Relaxed crystal structures

Cu3Zn2Al3 (R-3m), relaxed in r2SCAN:
{"group": "R-3m", "cell": {"a": 4.034, "c": 25.384}, "sites": [["Cu", "3a", 0, 0, 0], ["Cu", "6c", 0, 0, 0.1959], ["Al", "6c", 0, 0, 0.0953], ["Al", "3b", 0, 0, 0.5], ["Zn", "6c", 0, 0, 0.2971]]}

Pd3Au3Zn2Al4 (P-3m1), relaxed in r2SCAN:
{"group": "P-3m1", "cell": {"a": 4.379, "c": 10.78}, "sites": [["Pd", "1a", 0, 0, 0], ["Pd", "2d", "1/3", "2/3", 0.3444], ["Au", "1b", 0, 0, 0.5], ["Au", "2d", "1/3", "2/3", 0.8402], ["Al", "2d", "1/3", "2/3", 0.0891], ["Al", "2d", "1/3", "2/3", 0.5899], ["Zn", "2c", 0, 0, 0.2501]]}

Pd3Cu3Zn2Al4 (P-3m1), relaxed in r2SCAN:
{"group": "P-3m1", "cell": {"a": 4.237, "c": 10.414}, "sites": [["Pd", "1a", 0, 0, 0], ["Pd", "2d", "1/3", "2/3", 0.3402], ["Cu", "1b", 0, 0, 0.5], ["Cu", "2d", "1/3", "2/3", 0.8362], ["Al", "2d", "1/3", "2/3", 0.0866], ["Al", "2d", "1/3", "2/3", 0.5868], ["Zn", "2c", 0, 0, 0.2494]]}

Mg2PdAu5Zn2Al2 (P-3m1), relaxed in r2SCAN:
{"group": "P-3m1", "cell": {"a": 4.482, "c": 11}, "sites": [["Pd", "1a", 0, 0, 0], ["Au", "2d", "1/3", "2/3", 0.3253], ["Au", "1b", 0, 0, 0.5], ["Au", "2d", "1/3", "2/3", 0.8407], ["Zn", "2d", "1/3", "2/3", 0.079], ["Mg", "2d", "1/3", "2/3", 0.5859], ["Al", "2c", 0, 0, 0.2432]]}

Pd3Au3Zn2Ga2Al2 (P-3m1), relaxed in revTPSS:
{"group": "P-3m1", "cell": {"a": 4.375, "c": 10.748}, "sites": [["Pd", "1a", 0, 0, 0], ["Pd", "2d", "1/3", "2/3", 0.3434], ["Au", "1b", 0, 0, 0.5], ["Au", "2d", "1/3", "2/3", 0.8447], ["Al", "2d", "1/3", "2/3", 0.092], ["Ga", "2d", "1/3", "2/3", 0.5945], ["Zn", "2c", 0, 0, 0.2489]]}

Pd8Zn3Al4Ge (Pm-3m), relaxed in r2SCAN:
{"group": "Pm-3m", "cell": {"a": 6.1}, "sites": [["Pd", "8g", 0.2513, 0.2513, 0.2513], ["Al", "1a", 0, 0, 0], ["Al", "3c", 0, 0.5, 0.5], ["Zn", "3d", 0.5, 0, 0], ["Ge", "1b", 0.5, 0.5, 0.5]]}

Pt3Au3Zn2Al4 (P-3m1), relaxed in revTPSS:
{"group": "P-3m1", "cell": {"a": 4.376, "c": 10.777}, "sites": [["Pt", "1a", 0, 0, 0], ["Pt", "2d", "1/3", "2/3", 0.3481], ["Au", "1b", 0, 0, 0.5], ["Au", "2d", "1/3", "2/3", 0.8435], ["Al", "2d", "1/3", "2/3", 0.0932], ["Al", "2d", "1/3", "2/3", 0.5933], ["Zn", "2c", 0, 0, 0.2501]]}

Pd3Ag3Zn2Al4 (P-3m1), relaxed in revTPSS:
{"group": "P-3m1", "cell": {"a": 4.359, "c": 10.717}, "sites": [["Pd", "1a", 0, 0, 0], ["Pd", "2d", "1/3", "2/3", 0.3389], ["Ag", "1b", 0, 0, 0.5], ["Ag", "2d", "1/3", "2/3", 0.8342], ["Al", "2d", "1/3", "2/3", 0.086], ["Al", "2d", "1/3", "2/3", 0.5861], ["Zn", "2c", 0, 0, 0.2499]]}

Pd3Au3Zn2Al4 (P4/mmm), relaxed in r2SCAN:
{"group": "P4/mmm", "cell": {"a": 4.399, "c": 18.55}, "sites": [["Pd", "1a", 0, 0, 0], ["Pd", "2h", 0.5, 0.5, 0.1726], ["Pd", "2g", 0, 0, 0.3337], ["Pd", "1d", 0.5, 0.5, 0.5], ["Au", "1c", 0.5, 0.5, 0], ["Au", "2g", 0, 0, 0.1664], ["Au", "2h", 0.5, 0.5, 0.3333], ["Au", "1b", 0, 0, 0.5], ["Zn", "4i", 0, 0.5, 0.0816], ["Al", "4i", 0, 0.5, 0.2477], ["Al", "4i", 0, 0.5, 0.4162]]}

Pd3Au3Zn2Al4 (Immm), relaxed in r2SCAN:
{"group": "Immm", "cell": {"a": 4.388, "b": 13.198, "c": 6.182}, "sites": [["Pd", "2a", 0, 0, 0], ["Pd", "4g", 0, 0.3261, 0], ["Au", "2c", 0.5, 0.5, 0], ["Au", "4h", 0, 0.33, 0.5], ["Zn", "4j", 0.5, 0, 0.2505], ["Al", "8l", 0, 0.1639, 0.2503]]}

Pd3Au3Zn2Al4 (P1), relaxed in r2SCAN:
{"group": "P1", "cell": {"a": 4.904, "b": 5.368, "c": 7.013, "alpha": 92.34, "beta": 100.53, "gamma": 90.52}, "sites": [["Pd", "1a", 0, 0, 0], ["Pd", "1a", 0.1209, 0.3498, 0.6761], ["Pd", "1a", 0.282, 0.6822, 0.3382], ["Au", "1a", 0.5056, 0.3275, 0.0576], ["Au", "1a", 0.6373, 0.67, 0.7194], ["Au", "1a", 0.7942, 0.0049, 0.3767], ["Zn", "1a", 0.2793, 0.1863, 0.3541], ["Zn", "1a", 0.6295, 0.1702, 0.7098], ["Al", "1a", 0.1387, 0.8543, 0.6775], ["Al", "1a", 0.4991, 0.8298, 0.0497], ["Al", "1a", 0.7962, 0.5103, 0.3842], ["Al", "1a", 0.9987, 0.5049, 0.0122]]}
